Relaxed structures: amorphous In39Sn39Zn22 oxide

A learned potential made each cell by melting and quenching, and DFT then relaxed it at 0 K.

A cell of the glass, with its volume free (In16O63Sn15Zn9), relaxed in r2SCAN+rVV10:
103
Lattice="10.9686 0 0 0 10.9686 0 0 0 10.9686" pbc="T T T"
O 4.274 5.148 0.155
In 1.114 9.102 0.176
Sn 7.111 9.28 0.253
In 2.358 1.457 0.396
In 5.62 1.601 0.663
O 7.148 5.299 0.72
In 0.626 4.911 0.803
O 8.384 7.722 0.885
Zn 9.512 0.214 1.027
O 5.667 8.236 1.202
Sn 8.429 3.675 1.296
O 2.678 9.783 1.478
O 3.853 2.443 1.622
O 0.515 7.007 1.657
O 10.833 9.954 1.783
O 7.983 10.212 1.823
In 4.007 4.536 2.092
O 5.301 0.09 2.19
O 9.116 1.704 2.223
O 6.664 2.692 2.248
O 10.402 3.93 2.237
In 6.961 6.705 2.247
O 1.592 1.182 2.433
In 9.883 8.178 2.423
Sn 4.422 9.227 2.447
O 2.05 4.975 2.473
O 8.085 4.829 3.104
O 3.458 7.554 3.051
Sn 1.449 10.209 3.122
In 7.407 0.74 3.343
In 10.922 2.151 3.258
O 5.522 5.665 3.357
In 3.948 1.408 3.478
Sn 1.671 6.684 3.489
O 8.331 7.551 3.663
O 4.526 3.404 3.915
O 0.774 8.507 3.887
Sn 6.52 3.875 3.97
Zn 9.806 4.828 3.969
O 3.325 10.335 3.998
O 5.76 8.674 4.119
O 0.053 6.167 4.595
O 0.493 0.169 4.686
O 7.75 2.437 4.724
Zn 4.556 6.995 4.674
O 5.637 0.81 4.781
O 8.469 10.375 4.782
O 10.622 3.282 4.888
O 2.628 2.107 5.115
O 2.972 5.836 5.13
Sn 7.595 8.511 5.253
In 4.82 10.032 5.601
In 3.576 3.884 5.726
O 5.866 4.114 5.984
O 8.971 5.159 6.032
Sn 10.059 10.367 6.069
Zn 6.649 1.873 6.181
O 9.511 8.364 6.178
Sn 1.773 0.899 6.388
O 6.75 6.886 6.404
O 4.067 8.173 6.387
Sn 10.533 6.519 6.519
O 10.603 1.325 6.687
Sn 9.959 3.283 6.75
O 6.566 9.445 6.763
O 3.484 10.898 7.008
Sn 7.272 5.008 7.092
Zn 2.929 6.209 7.136
O 0.363 4.713 7.209
O 1.283 7.315 7.295
O 0.905 10.197 7.271
O 8.095 3.113 7.501
O 3.024 4.257 7.675
O 6.224 1.349 7.89
Sn 5.709 7.926 7.939
In 2.609 8.972 7.879
O 9.287 10.584 7.972
O 1.775 1.779 8.195
O 9.568 6.751 8.332
O 4.425 6.475 8.425
Zn 9.127 8.769 8.63
O 10.452 2.836 8.743
In 4.804 0.245 8.777
Sn 1.39 3.756 8.803
Sn 10.907 0.802 8.874
O 6.95 5.461 8.946
O 4.531 9.222 8.937
In 7.835 1.605 9.148
Zn 0.47 7.088 9.221
O 7.284 8.238 9.411
O 1.436 5.54 9.848
O 2.265 8.065 9.781
Zn 3.333 6.422 10.062
O 10.39 8.505 10.102
O 4.082 1.42 10.218
In 8.483 6.316 10.182
O 1.193 0.059 10.26
O 9.421 0.892 10.255
Zn 5.901 4.595 10.329
O 6.557 0.033 10.352
O 7.089 2.88 10.651
O 1.397 3.148 10.756
O 9.615 4.731 10.905

A cell of the glass, with its volume free (In14O59Sn15Zn8), relaxed in r2SCAN+rVV10:
96
Lattice="10.6962 0 0 0 10.6962 0 0 0 10.6962" pbc="T T T"
O 8.503 9.233 0.185
Sn 4.614 1.201 0.329
Zn 6.606 9.112 0.323
Sn 7.753 3.402 0.45
O 1.551 5.275 0.369
O 3.062 2.587 0.824
In 1.613 9.442 0.83
O 6.718 5.207 0.905
Zn 7.883 6.837 1.053
Sn 9.208 0.106 1.155
O 4.231 5.681 1.572
O 9.572 6.284 1.844
O 6.429 7.876 1.794
O 3.229 8.639 1.909
Zn 2.306 5.78 2.087
O 4.556 0.932 2.259
O 7.185 3.034 2.346
O 7.55 0.087 2.442
O 10.42 9.562 2.404
O 9.8 1.559 2.495
O 1.377 4.079 2.701
In 5.617 4.44 2.7
Zn 4.645 7.426 2.672
O 1.879 0.344 2.825
In 2.574 2.335 2.849
Zn 7.058 9.095 3.266
O 1.397 6.838 3.406
In 10.165 7.675 3.357
In 3.709 10.035 3.377
Sn 7.984 1.717 3.627
Sn 0.122 0.365 3.88
O 4.172 3.287 3.856
O 5.324 8.79 4.031
Sn 10.675 4.176 4.06
O 3.968 6.1 4.202
O 6.462 5.282 4.401
O 8.359 8.236 4.441
O 0.933 2.166 4.547
O 8.964 3.324 4.538
O 9.813 5.945 4.651
O 9.041 0.555 4.921
Zn 7.906 6.378 4.97
O 4.207 0.365 5.147
O 6.693 2.078 5.148
O 0.18 9.448 5.133
Sn 2.279 6.565 5.171
O 2.949 8.62 5.268
Sn 4.715 2.228 5.465
O 1.117 4.666 5.724
Sn 5.1 5.718 5.852
In 5.057 9.232 6.082
In 8.7 9.591 6.202
In 8.039 3.193 6.49
O 1.007 7.272 6.521
O 6.093 7.285 6.524
In 1.157 2.678 6.591
O 5.325 3.868 6.63
Sn 1.57 9.288 6.563
O 3.198 2.274 6.828
O 8.171 5.296 6.811
In 10.173 5.896 6.901
O 3.39 6.164 6.871
O 6.762 10.012 6.917
O 1.211 0.509 7.139
O 9.923 2.833 7.393
O 9.123 7.866 7.432
O 3.693 9.741 7.683
O 7.032 2.315 8.116
In 7.383 6.851 8.211
O 9.088 10.562 8.207
Sn 2.786 0.748 8.371
Zn 7.105 0.36 8.542
O 1.243 8.879 8.482
In 2.091 6.893 8.591
Sn 5.422 3.408 8.653
O 0.53 5.513 8.712
O 1.41 2.337 8.993
O 6.246 5.198 8.954
In 10.019 1.564 9.076
O 4.242 1.854 9.098
In 9.897 8.837 9.307
O 3.818 4.591 9.384
Zn 4.382 9.049 9.437
O 6.041 7.751 9.646
O 8.725 6.779 9.876
O 3.524 7.352 9.946
O 5.81 10.543 10.045
Sn 2.227 3.705 10.151
O 3.056 10.56 10.268
Sn 5.055 6.074 10.396
O 0.12 0.059 10.555
O 8.461 1.557 10.563
O 9.543 4.019 10.593
O 5.866 2.864 10.651
Sn 10.355 5.899 10.66
O 0.54 7.786 10.681

A cell of the glass, with its volume free (In16O63Sn15Zn9), relaxed in r2SCAN+rVV10:
103
Lattice="10.974 0 0 0 10.974 0 0 0 10.974" pbc="T T T"
In 7.231 10.13 0.089
O 4.666 10.773 0.111
O 3.893 5.339 0.168
O 8.969 6.034 0.637
O 8.865 0.397 0.736
O 6.395 5.377 0.926
O 10.614 9.123 0.909
In 3.083 0.814 1.013
O 1.06 3.807 0.97
O 0.495 6.556 0.988
O 0.938 0.854 1.09
O 6.389 2.685 1.07
O 9.33 3.286 1.16
O 7.977 8.378 1.51
O 2.553 9.704 1.647
O 4.945 8.241 1.784
Sn 9.823 7.451 1.902
In 1.931 5.445 1.994
O 6.616 10.69 2.036
In 8.081 4.681 2.132
In 4.908 6.074 2.207
In 10.955 2.56 2.337
Sn 0.684 10.113 2.336
Zn 5.893 1.558 2.56
O 3.998 1.35 2.735
O 3.734 4.321 2.705
In 8.525 0.222 2.846
Sn 6.53 8.84 2.944
O 3.141 6.836 3.084
O 10.479 0.545 3.326
O 9.319 6.088 3.332
O 0.029 8.417 3.393
In 3.442 8.923 3.418
O 6.32 6.93 3.575
O 1.517 2.241 3.726
O 7.448 1.672 3.795
O 6.997 4.362 3.909
Sn 3.375 2.833 3.951
O 1.191 5.252 3.973
O 8.175 9.435 4.002
O 9.764 3.4 4.101
O 5.164 9.777 4.211
O 1.687 10.206 4.236
Zn 0.766 0.932 4.913
Sn 10.393 5.215 4.883
O 4.993 2.251 5.007
Sn 7.997 3.019 5.152
In 2.845 5.905 5.18
Sn 6.774 5.923 5.25
O 2.818 8.042 5.344
Sn 0.719 8.663 5.32
O 2.973 3.819 5.735
In 5.308 0.3 5.78
O 4.873 5.647 5.849
O 8.608 5.234 5.961
O 0.031 6.883 6.006
Sn 8.169 9.456 5.987
O 7.349 0.291 6.221
O 7.17 7.713 6.16
O 10.129 9.574 6.212
O 6.636 3.894 6.563
O 0.261 4.341 6.603
O 0.67 1.147 6.752
Sn 4.683 3.598 6.788
O 8.787 2.528 6.94
O 5.099 9.574 7.04
O 1.577 9.397 7.065
Sn 3.38 8.572 7.324
O 4.576 1.644 7.431
O 2.374 6.53 7.437
In 10.699 2.7 7.903
Sn 0.419 5.854 7.911
Zn 8.083 0.827 8.004
In 8.03 4.577 8.101
O 8.195 9.479 8.075
Sn 1.495 0.109 8.242
In 6.512 8.102 8.178
Zn 10.067 8.975 8.236
O 4.532 7.455 8.536
O 4.445 4.391 8.678
O 3.237 10.302 8.829
O 7.379 6.362 8.876
O 9.991 4.529 8.98
O 10.734 7.36 8.987
O 1.272 1.849 9.237
In 4.78 0.819 9.271
O 9.486 1.533 9.283
Sn 3.299 5.988 9.262
O 1.574 4.942 9.398
O 0.249 10.061 9.409
O 6.856 0.645 9.578
O 6.945 3.526 9.575
O 2.595 7.672 10.243
Zn 2.043 3.25 10.306
O 6.266 8.501 10.275
Zn 0.746 8.11 10.542
Zn 10.541 0.452 10.601
O 3.839 2.398 10.598
Sn 5.339 3.894 10.748
In 8.075 2.2 10.758
Zn 7.37 6.791 10.778
Zn 10.505 4.933 10.921
In 4.151 8.803 10.885

A cell of the glass, with its volume free (In14O59Sn15Zn8), relaxed in r2SCAN+rVV10:
96
Lattice="10.6911 0 0 0 10.6911 0 0 0 10.6911" pbc="T T T"
Sn 4.414 4.306 0.17
O 9.529 10.637 0.223
In 4.871 1.129 0.549
O 8.217 2.681 0.503
O 1.094 2.42 0.648
O 10.435 7.388 0.632
O 2.453 4.923 0.714
Sn 6.405 6.816 0.717
Zn 1.492 6.629 0.786
In 3.347 9.043 0.779
Zn 9.982 3.198 0.973
O 8.082 5.728 1.058
Sn 8.027 0.839 1.32
O 3.863 2.815 1.361
O 1.406 9.898 1.355
In 10.147 9.129 1.718
O 5.366 5.098 1.859
O 6.284 1.52 2.148
O 2.852 7.385 2.094
Sn 1.977 3.511 2.174
O 5.665 7.808 2.225
O 4.117 10.519 2.153
O 0.067 4.238 2.508
O 8.201 9.827 2.514
Zn 6.025 3.382 2.72
O 9.132 1.667 2.826
Zn 2.18 0.159 2.852
In 9.049 5.251 2.952
In 4.231 6.274 3.287
O 2.273 1.965 3.438
O 10.662 7.904 3.383
Zn 5.221 0.614 3.585
Zn 1.804 8.036 3.601
O 2.899 4.516 3.726
O 8.268 6.935 3.738
In 6.906 8.528 3.725
O 7.506 4.088 3.778
O 0.276 10.537 3.908
Sn 9.089 0.399 4.342
O 5.159 2.514 4.353
O 2.711 9.615 4.47
O 5.424 7.351 4.786
O 2.879 6.998 4.932
Sn 3.287 2.698 5.017
Sn 9.597 7.71 5.117
O 8.351 9.357 5.084
O 7.405 1.253 5.17
O 5.428 10.057 5.2
O 0.026 5.928 5.387
Sn 7.308 3.272 5.568
Sn 1.174 10.325 5.699
Sn 4.038 8.561 5.824
O 1.724 1.634 5.974
Sn 1.875 5.592 6.05
O 9.226 3.494 6.157
O 10.061 0.621 6.344
O 3.267 4.199 6.316
O 0.297 8.619 6.299
O 6.122 4.658 6.45
Zn 6.435 6.578 6.363
O 8.299 6.875 6.434
Sn 6.257 0.496 6.728
O 4.315 1.722 6.736
O 2.683 9.612 7.045
Sn 0.101 2.396 7.102
In 9.497 5.373 7.195
O 6.808 2.342 7.448
O 0.736 4.33 7.448
O 5.17 7.757 7.416
O 2.414 6.796 7.512
In 4.85 3.557 7.731
O 7.684 10.06 7.882
In 3.131 0.624 8.185
O 5.137 10.416 8.194
In 1.094 8.217 8.344
O 10.208 6.913 8.509
O 1.587 2.02 8.593
O 9.514 2.1 8.666
In 9.447 0.018 8.751
O 8.167 5.053 8.824
In 3.969 6.85 8.917
O 0.72 10.177 8.89
O 3.45 4.526 9.029
In 7.712 3.096 9.265
Sn 6.424 9.284 9.283
In 1.461 3.88 9.553
O 5.518 2.897 9.794
O 5.488 5.765 9.963
O 2.392 7.728 10.016
Sn 9.241 6.282 10.132
O 7.66 7.842 10.113
O 3.261 0.234 10.222
O 5.026 8.298 10.327
O 10.472 4.693 10.377
O 6.663 0.122 10.582
Zn 1.2 0.587 10.578

A cell of the glass, with its volume free (In16O62Sn15Zn8), relaxed in r2SCAN+rVV10:
101
Lattice="10.9121 0 0 0 10.9121 0 0 0 10.9121" pbc="T T T"
O 7.188 3.629 0.069
In 3.386 6.388 0.333
Sn 1.876 9.206 0.341
O 0.796 2.503 0.639
O 7.956 9.505 0.597
In 6.514 7.215 0.678
O 6.403 0.738 0.865
O 1.903 5.074 0.948
O 8.69 6.949 0.929
O 4.179 2.533 0.983
O 2.475 0.059 1.237
O 5.221 5.56 1.25
Zn 9.506 8.685 1.447
In 7.769 2.292 1.505
O 2.984 7.906 1.698
O 0.442 8.496 1.652
In 2.469 3.401 1.914
In 9.71 5.371 1.97
Zn 10.621 2.077 2.217
Sn 7.067 10.212 2.291
O 6.252 8.274 2.415
Zn 5.027 1.712 2.594
O 9.265 3.385 2.633
O 10.813 0.161 2.682
Zn 5.435 4.713 2.991
O 6.478 3.034 3.112
Sn 1.597 7.609 3.105
Sn 1.884 0.352 3.164
O 8.245 0.816 3.16
O 0.378 5.95 3.308
O 5.53 10.891 3.279
O 1.373 2.377 3.385
O 8.566 9.121 3.384
O 3.639 4.066 3.59
O 8.629 6.263 3.577
O 2.536 9.466 3.748
O 3.525 1.22 4.024
Sn 7.141 7.514 4.06
Sn 9.757 10.552 4.324
O 5.859 5.997 4.399
In 8.2 2.791 4.473
O 0.161 8.328 4.583
O 2.62 7.247 4.933
Sn 10.125 6.496 4.987
Sn 3.06 2.905 5.136
O 6.199 8.842 5.22
In 4.934 10.758 5.205
O 0.905 10.853 5.166
O 9.587 1.478 5.409
O 9.402 4.504 5.492
In 4.232 6.23 5.736
Sn 1.913 9.098 5.652
O 8.26 7.215 5.985
O 9.24 9.857 6.191
O 4.351 1.731 6.331
O 7.048 3.06 6.262
O 1.465 2.859 6.424
O 3.49 4.417 6.408
O 6.701 0.174 6.497
Zn 0.497 1.274 6.455
O 0.431 6.133 6.507
In 7.639 5.091 6.576
O 3.621 9.846 6.554
Sn 7.449 9.098 6.797
Zn 8.734 0.879 7.068
O 5.783 5.665 7.095
In 10.84 4.227 7.206
Sn 5.936 1.812 7.546
O 1.18 8.926 7.475
O 3.609 7.332 7.734
O 10.58 0.519 8.037
O 6.013 8.39 7.975
O 8.912 4.886 8.22
In 1.484 6.924 8.232
In 3.098 3.607 8.324
Sn 10.405 9.475 8.436
Sn 4.272 9.305 8.454
O 7.711 1.659 8.551
O 8.38 9.642 8.603
O 1.443 4.877 8.696
Sn 5.313 6.551 8.763
O 10.586 2.917 8.855
O 10.344 7.552 8.85
O 5.42 0.073 9.015
O 4.91 2.703 9.038
O 2.252 1.878 9.327
In 8.681 3.268 9.629
O 4.136 5.126 9.63
O 7 6.274 9.773
In 9.047 6.359 9.806
O 3.045 10.076 9.782
Sn 0.34 1.332 9.937
In 7.501 0.063 10.041
O 1.931 7.524 10.16
O 0.28 10.183 10.242
O 4.836 7.865 10.274
In 3.907 1.045 10.375
Zn 0.798 4.294 10.445
O 9.201 1.421 10.817
Zn 5.325 3.945 10.784
O 9.888 4.747 10.892

A cell of the glass, with its volume free (In14O60Sn15Zn9), relaxed in r2SCAN+rVV10:
98
Lattice="10.7437 0 0 0 10.7437 0 0 0 10.7437" pbc="T T T"
In 2.49 3.881 0.006
O 6.687 3.497 0.144
Sn 0.191 9.142 0.213
O 6.294 0.866 0.356
O 3.836 5.62 0.669
O 9.42 1.816 0.968
O 4.189 2.762 1.006
In 5.469 9.796 1.028
O 9.455 4.687 1.052
Zn 5.793 5.16 1.053
Zn 0.05 6.266 1.146
O 1.745 7.747 1.062
In 8.118 7.83 1.19
O 9.201 9.632 1.165
O 1.657 2.278 1.29
Sn 7.512 2.106 1.476
O 1.473 4.99 1.694
O 0.919 10.117 1.919
O 3.706 10.584 1.99
In 0.017 3.272 2.055
O 7.092 6.211 2.087
O 6.57 8.808 2.354
Sn 3.208 1.736 2.457
O 3.975 7.718 2.515
Sn 3.074 5.889 2.637
Sn 2.434 9.01 2.644
In 9.649 0.091 2.731
O 9.632 7.079 2.705
O 7.526 0.634 2.805
O 7.279 3.485 2.889
In 8.601 5.22 3.104
O 4.951 5.22 3.178
O 9.983 1.947 3.488
In 5.868 7.227 3.518
O 4.525 2.469 3.917
O 10.46 4.517 3.943
O 1.818 7.261 3.949
O 2.005 1.966 4.153
O 2.494 4.781 4.225
Zn 9.305 8.001 4.379
Zn 6.893 0.781 4.517
Sn 5.996 3.854 4.451
O 2.681 9.748 4.493
O 9.582 9.903 4.635
O 7.417 7.931 4.846
O 7.337 5.282 4.854
Sn 0.907 5.751 5.084
In 10.585 2.707 5.227
O 4.637 7.611 5.348
Sn 3.129 3.247 5.357
Zn 2.067 0.445 5.542
O 5.811 10.414 5.541
O 6.911 2.388 5.608
O 9.984 6.685 5.771
Sn 2.754 8.249 5.874
O 4.71 4.244 6.049
Sn 6.192 8.562 6.225
O 1.317 3.93 6.327
O 0.48 1.113 6.44
Sn 10.053 10.255 6.539
O 3.313 1.646 6.614
O 9.342 3.688 6.561
O 0.942 9.079 6.591
In 8.237 5.745 6.679
O 1.859 6.616 6.7
O 3.629 9.475 7.213
In 4.988 0.445 7.283
O 8.551 0.659 7.382
Sn 7.839 2.599 7.445
O 6.72 7.025 7.44
O 9.175 8.776 7.614
Zn 5.028 4.851 7.903
In 0.141 7.502 7.909
O 7.022 4.409 7.977
O 6.2 9.486 8.059
In 0.187 4.153 8.199
O 6.264 1.708 8.389
Zn 2.631 2.048 8.372
O 9.642 5.792 8.379
O 4.286 6.542 8.679
In 8.185 10.039 9.016
O 9.135 3.002 9.094
O 3.978 3.523 9.086
Zn 3.105 9.7 9.057
Sn 5.912 7.663 9.208
O 3.854 0.739 9.265
O 1.149 2.692 9.342
O 1.584 8.473 9.343
O 10.289 10.5 9.544
O 1.57 5.474 9.587
In 8.259 4.786 9.921
Zn 10.294 1.643 9.967
Sn 5.205 2.214 10.048
Sn 2.863 6.952 10.129
O 6.805 6.233 10.292
O 4.303 8.582 10.321
O 7.076 8.918 10.361
O 9.911 7.452 10.562
